Relaxed structures from a DFT study of RuO4 adsorbed on Ru(0001) precovered with 5.9 O per nm²

They can include metastable forms and reference structures, such as a clean host or a free molecule. Learned potentials proposed many of the starting structures, and made any amorphous part.

A slab (O10Ru65), relaxed in rev-vdW-DF2 with the first 32 atoms held:
75
Lattice="10.8425 0 0 -5.4212 9.3898 0 0 0 22.5" pbc="T T F"
Ru 0 1.565 6
Ru 2.711 1.565 6
Ru 5.421 1.565 6
Ru 8.132 1.565 6
Ru -1.355 3.912 6
Ru 1.355 3.912 6
Ru 4.066 3.912 6
Ru 6.777 3.912 6
Ru -2.711 6.26 6
Ru 0 6.26 6
Ru 2.711 6.26 6
Ru 5.421 6.26 6
Ru -4.066 8.607 6
Ru -1.355 8.607 6
Ru 1.355 8.607 6
Ru 4.066 8.607 6
Ru 1.355 0.783 8.138
Ru 4.066 0.783 8.138
Ru 6.777 0.783 8.138
Ru 9.487 0.783 8.138
Ru 0 3.13 8.138
Ru 2.711 3.13 8.138
Ru 5.421 3.13 8.138
Ru 8.132 3.13 8.138
Ru -1.355 5.477 8.138
Ru 1.355 5.477 8.138
Ru 4.066 5.477 8.138
Ru 6.777 5.477 8.138
Ru -2.711 7.825 8.138
Ru 0 7.825 8.138
Ru 2.711 7.825 8.138
Ru 5.421 7.825 8.138
Ru 8.134 1.532 10.248
Ru -0.001 1.577 10.283
Ru 2.709 1.601 10.297
Ru 5.418 1.582 10.284
Ru -1.337 3.913 10.262
Ru 1.367 3.907 10.251
Ru 4.063 3.903 10.25
Ru 6.766 3.908 10.26
Ru -2.712 6.26 10.296
Ru -0.021 6.271 10.301
Ru 2.707 6.28 10.305
Ru 5.436 6.269 10.297
Ru -4.068 8.596 10.254
Ru -1.346 8.596 10.253
Ru 1.355 8.588 10.268
Ru 4.069 8.588 10.262
Ru 1.372 0.82 12.364
Ru 4.047 0.818 12.363
Ru 6.755 0.864 12.43
Ru 9.509 0.866 12.435
Ru 8.139 2.994 12.393
Ru -0.044 3.075 12.391
Ru 2.716 3.095 12.42
Ru 5.47 3.078 12.4
Ru -1.328 5.534 12.433
Ru 1.34 5.535 12.367
Ru 4.074 5.533 12.363
Ru 6.737 5.541 12.432
Ru -2.706 7.828 12.395
Ru 0.017 7.805 12.422
Ru 2.716 7.788 12.439
Ru 5.408 7.811 12.417
O 1.317 3.976 13.577
O 4.109 3.981 13.585
O 1.36 8.639 13.623
O 4.073 8.637 13.627
O -4.058 8.66 13.607
O -1.351 8.659 13.609
O -1.347 2.492 13.836
O 6.786 2.538 13.855
Ru 8.093 4.43 14.427
O -1.265 5.478 14.399
O 6.661 5.544 14.393

A slab (O10Ru65), relaxed in rev-vdW-DF2 with the first 32 atoms held:
75
Lattice="10.8425 0 0 -5.4212 9.3898 0 0 0 22.5" pbc="T T F"
Ru 0 1.565 6
Ru 2.711 1.565 6
Ru 5.421 1.565 6
Ru 8.132 1.565 6
Ru -1.355 3.912 6
Ru 1.355 3.912 6
Ru 4.066 3.912 6
Ru 6.777 3.912 6
Ru -2.711 6.26 6
Ru 0 6.26 6
Ru 2.711 6.26 6
Ru 5.421 6.26 6
Ru -4.066 8.607 6
Ru -1.355 8.607 6
Ru 1.355 8.607 6
Ru 4.066 8.607 6
Ru 1.355 0.783 8.138
Ru 4.066 0.783 8.138
Ru 6.777 0.783 8.138
Ru 9.487 0.783 8.138
Ru 0 3.13 8.138
Ru 2.711 3.13 8.138
Ru 5.421 3.13 8.138
Ru 8.132 3.13 8.138
Ru -1.355 5.477 8.138
Ru 1.355 5.477 8.138
Ru 4.066 5.477 8.138
Ru 6.777 5.477 8.138
Ru -2.711 7.825 8.138
Ru 0 7.825 8.138
Ru 2.711 7.825 8.138
Ru 5.421 7.825 8.138
Ru 8.129 1.581 10.249
Ru -1.378 3.932 10.239
Ru -0.011 1.553 10.29
Ru 2.711 1.561 10.279
Ru 5.409 1.571 10.267
Ru 1.341 3.911 10.264
Ru 4.058 3.924 10.262
Ru 6.794 3.905 10.263
Ru 2.744 6.24 10.281
Ru -2.68 6.258 10.284
Ru -0.009 6.27 10.262
Ru 5.402 6.271 10.276
Ru -4.081 8.595 10.255
Ru -1.336 8.623 10.29
Ru 1.338 8.612 10.279
Ru 4.091 8.592 10.264
Ru 6.829 5.442 12.344
Ru -2.679 7.832 12.348
Ru 6.711 0.723 12.361
Ru 9.472 0.743 12.402
Ru 1.338 0.864 12.401
Ru 0.036 3.069 12.438
Ru 5.548 3.143 12.368
Ru 8.152 3.199 12.398
Ru 3.975 5.379 12.438
Ru -1.407 5.489 12.438
Ru 1.387 5.53 12.354
Ru 2.702 7.799 12.358
Ru 0.016 7.926 12.385
Ru 4.114 0.726 12.475
Ru 2.549 3.203 12.465
Ru 5.426 7.827 12.475
O 8.04 1.551 13.553
O 5.467 6.115 13.572
O 0.052 6.361 13.576
O -3.94 8.633 13.61
O -1.31 3.901 13.669
O 3.965 8.568 13.659
O 1.334 2.302 13.813
O 3.143 4.3 14.084
O 5.831 3.072 14.325
Ru 4.098 2.609 14.446
O 3.823 0.816 14.459

A slab (O10Ru65), relaxed in rev-vdW-DF2 with the first 32 atoms held:
75
Lattice="10.8425 0 0 -5.4212 9.3898 0 0 0 22.5" pbc="T T F"
Ru 0 1.565 6
Ru 2.711 1.565 6
Ru 5.421 1.565 6
Ru 8.132 1.565 6
Ru -1.355 3.912 6
Ru 1.355 3.912 6
Ru 4.066 3.912 6
Ru 6.777 3.912 6
Ru -2.711 6.26 6
Ru 0 6.26 6
Ru 2.711 6.26 6
Ru 5.421 6.26 6
Ru -4.066 8.607 6
Ru -1.355 8.607 6
Ru 1.355 8.607 6
Ru 4.066 8.607 6
Ru 1.355 0.783 8.138
Ru 4.066 0.783 8.138
Ru 6.777 0.783 8.138
Ru 9.487 0.783 8.138
Ru 0 3.13 8.138
Ru 2.711 3.13 8.138
Ru 5.421 3.13 8.138
Ru 8.132 3.13 8.138
Ru -1.355 5.477 8.138
Ru 1.355 5.477 8.138
Ru 4.066 5.477 8.138
Ru 6.777 5.477 8.138
Ru -2.711 7.825 8.138
Ru 0 7.825 8.138
Ru 2.711 7.825 8.138
Ru 5.421 7.825 8.138
Ru 4.071 3.898 10.243
Ru -1.365 8.602 10.244
Ru -0.01 1.566 10.265
Ru 2.69 1.563 10.27
Ru 5.413 1.589 10.289
Ru 8.145 1.57 10.271
Ru -1.361 3.91 10.282
Ru 1.347 3.909 10.268
Ru 6.78 3.906 10.272
Ru 5.43 6.239 10.313
Ru -2.724 6.268 10.258
Ru -0.002 6.277 10.271
Ru 2.709 6.282 10.259
Ru -4.051 8.616 10.302
Ru 1.381 8.6 10.257
Ru 4.067 8.586 10.265
Ru 4.048 0.811 12.343
Ru 6.753 0.81 12.339
Ru 2.744 3.101 12.345
Ru 1.306 5.496 12.35
Ru 1.417 0.765 12.445
Ru 9.449 0.777 12.411
Ru 8.22 3.026 12.448
Ru 5.425 3.064 12.419
Ru 0.048 3.302 12.397
Ru -1.272 5.488 12.373
Ru 4.07 5.45 12.426
Ru 6.787 5.495 12.438
Ru -2.763 7.812 12.419
Ru 0.032 7.849 12.405
Ru 5.504 7.766 12.381
Ru 2.725 7.828 12.479
O 6.827 3.861 13.602
O -2.6 6.206 13.641
O 2.641 6.18 13.631
O 4.244 8.54 13.629
O -1.392 8.68 13.593
O 4.039 3.828 13.654
O 1.337 8.724 13.653
O 8.89 1.755 14.137
Ru -0.053 1.78 14.403
O 0.368 3.541 14.36
O 1.272 0.553 14.453
